Relaxed structures: P63/mmc Cd(0001) on Fm-3m K2Te(110)

12 cells of Cd(0001) on 2 of K2Te(110), with [11-20] along [1-10]; the film is strained by +5.0% and −3.6% in the plane and −1.4% along its normal. The learned potential PET-MAD placed the film on the substrate, for up to three pairs of terminations. DFT then relaxed up to 6 Å on each side of the interface, with the rest of the substrate held and the rest of the film rigid, and the same atoms of each slab alone.

The interface (Cd60K28Te14), relaxed in r2SCAN+rVV10:
102
Lattice="5.7496 0 0 0 16.2622 0 0 0 44.8" pbc="T T F"
K 2.869 1.867 6.738
K 2.871 6.262 6.734
K 2.869 9.998 6.738
K 2.871 14.393 6.734
Te 5.744 -0.001 6.803
Te 5.744 8.13 6.803
Te 2.869 4.066 9.474
Te 2.869 12.197 9.474
K 5.747 2.044 9.57
K 5.747 6.087 9.572
K 5.747 10.175 9.57
K 5.747 14.218 9.572
Te 0 0 12.397
K 2.875 2.033 12.397
K 2.875 6.098 12.397
Te 0 8.131 12.397
K 2.875 10.164 12.397
K 2.875 14.229 12.397
K 0 2.033 15.272
Te 2.875 4.066 15.272
K 0 6.098 15.272
K 0 10.164 15.272
Te 2.875 12.197 15.272
K 0 14.229 15.272
Te 0 0 18.147
K 2.875 2.033 18.147
K 2.875 6.098 18.147
Te 0 8.131 18.147
K 2.875 10.164 18.147
K 2.875 14.229 18.147
K 0.023 6.04 20.948
K 5.731 2.079 20.955
Te 2.877 4.061 21.044
K 0.023 10.213 20.953
Te 2.877 12.193 21.046
K 5.732 14.173 20.951
Te 0.129 8.123 23.64
Te 5.631 16.254 23.646
K 2.773 1.989 23.942
K 2.985 6.132 23.934
K 2.988 10.119 23.946
K 2.774 14.263 23.935
Cd 0.646 8.127 26.539
Cd 5.081 16.257 26.542
Cd 0.723 2.657 27.182
Cd 5.015 5.423 27.182
Cd 3.515 8.08 27.222
Cd 4.999 10.782 27.192
Cd 0.706 13.553 27.178
Cd 2.213 16.21 27.212
Cd 3.618 2.657 27.296
Cd 2.117 5.371 27.284
Cd 2.103 10.786 27.298
Cd 3.605 13.496 27.287
Cd 0.679 0.705 29.763
Cd 5.037 8.839 29.785
Cd 3.583 0.725 29.918
Cd 2.139 3.439 29.93
Cd 5.025 3.441 29.918
Cd 0.7 6.181 29.89
Cd 3.58 6.159 29.929
Cd 2.133 8.855 29.913
Cd 0.69 11.575 29.918
Cd 3.574 11.571 29.933
Cd 2.14 14.293 29.927
Cd 5.02 14.313 29.892
Cd 0.7 2.695 32.593
Cd 3.575 2.695 32.593
Cd 2.137 5.405 32.593
Cd 5.012 5.405 32.593
Cd 0.7 8.116 32.593
Cd 3.575 8.116 32.593
Cd 2.137 10.826 32.593
Cd 5.012 10.826 32.593
Cd 0.7 13.536 32.593
Cd 3.575 13.536 32.593
Cd 2.137 16.247 32.593
Cd 5.012 16.247 32.593
Cd 0.697 0.779 35.286
Cd 3.571 0.779 35.286
Cd 2.134 3.49 35.286
Cd 5.009 3.49 35.286
Cd 0.697 6.2 35.286
Cd 3.571 6.2 35.286
Cd 2.134 8.91 35.286
Cd 5.009 8.91 35.286
Cd 0.697 11.621 35.286
Cd 3.571 11.621 35.286
Cd 2.134 14.331 35.286
Cd 5.009 14.331 35.286
Cd 0.696 2.704 38.068
Cd 3.57 2.704 38.068
Cd 2.133 5.414 38.068
Cd 5.008 5.414 38.068
Cd 0.696 8.124 38.068
Cd 3.57 8.124 38.068
Cd 2.133 10.835 38.068
Cd 5.008 10.835 38.068
Cd 0.696 13.545 38.068
Cd 3.57 13.545 38.068
Cd 2.133 16.256 38.068
Cd 5.008 16.256 38.068

The strained slab of P63/mmc Cd(0001) alone (Cd60), relaxed in r2SCAN+rVV10:
60
Lattice="5.7496 0 0 0 16.2622 0 0 0 24" pbc="T T F"
Cd 0.708 2.678 6.529
Cd 3.582 2.678 6.529
Cd 2.145 5.388 6.529
Cd 5.02 5.388 6.529
Cd 0.708 8.098 6.529
Cd 3.582 8.098 6.529
Cd 2.145 10.809 6.529
Cd 5.02 10.809 6.529
Cd 0.708 13.519 6.529
Cd 3.582 13.519 6.529
Cd 2.145 16.229 6.529
Cd 5.02 16.229 6.529
Cd 0.709 0.756 9.311
Cd 3.583 0.756 9.311
Cd 2.146 3.466 9.311
Cd 5.021 3.466 9.311
Cd 0.709 6.176 9.311
Cd 3.583 6.176 9.311
Cd 2.146 8.887 9.311
Cd 5.021 8.887 9.311
Cd 0.709 11.597 9.311
Cd 3.583 11.597 9.311
Cd 2.146 14.308 9.311
Cd 5.021 14.308 9.311
Cd 0.712 2.668 11.996
Cd 3.587 2.668 11.996
Cd 2.15 5.379 11.996
Cd 5.024 5.379 11.996
Cd 0.712 8.089 11.996
Cd 3.587 8.089 11.996
Cd 2.15 10.799 11.996
Cd 5.024 10.799 11.996
Cd 0.712 13.51 11.996
Cd 3.587 13.51 11.996
Cd 2.15 16.22 11.996
Cd 5.024 16.22 11.996
Cd 0.709 0.752 14.689
Cd 3.584 0.752 14.689
Cd 2.146 3.463 14.689
Cd 5.021 3.463 14.689
Cd 0.709 6.173 14.689
Cd 3.584 6.173 14.689
Cd 2.146 8.884 14.689
Cd 5.021 8.884 14.689
Cd 0.709 11.594 14.689
Cd 3.584 11.594 14.689
Cd 2.146 14.304 14.689
Cd 5.021 14.304 14.689
Cd 0.708 2.677 17.471
Cd 3.583 2.677 17.471
Cd 2.145 5.387 17.471
Cd 5.02 5.387 17.471
Cd 0.708 8.098 17.471
Cd 3.583 8.098 17.471
Cd 2.145 10.808 17.471
Cd 5.02 10.808 17.471
Cd 0.708 13.518 17.471
Cd 3.583 13.518 17.471
Cd 2.145 16.229 17.471
Cd 5.02 16.229 17.471
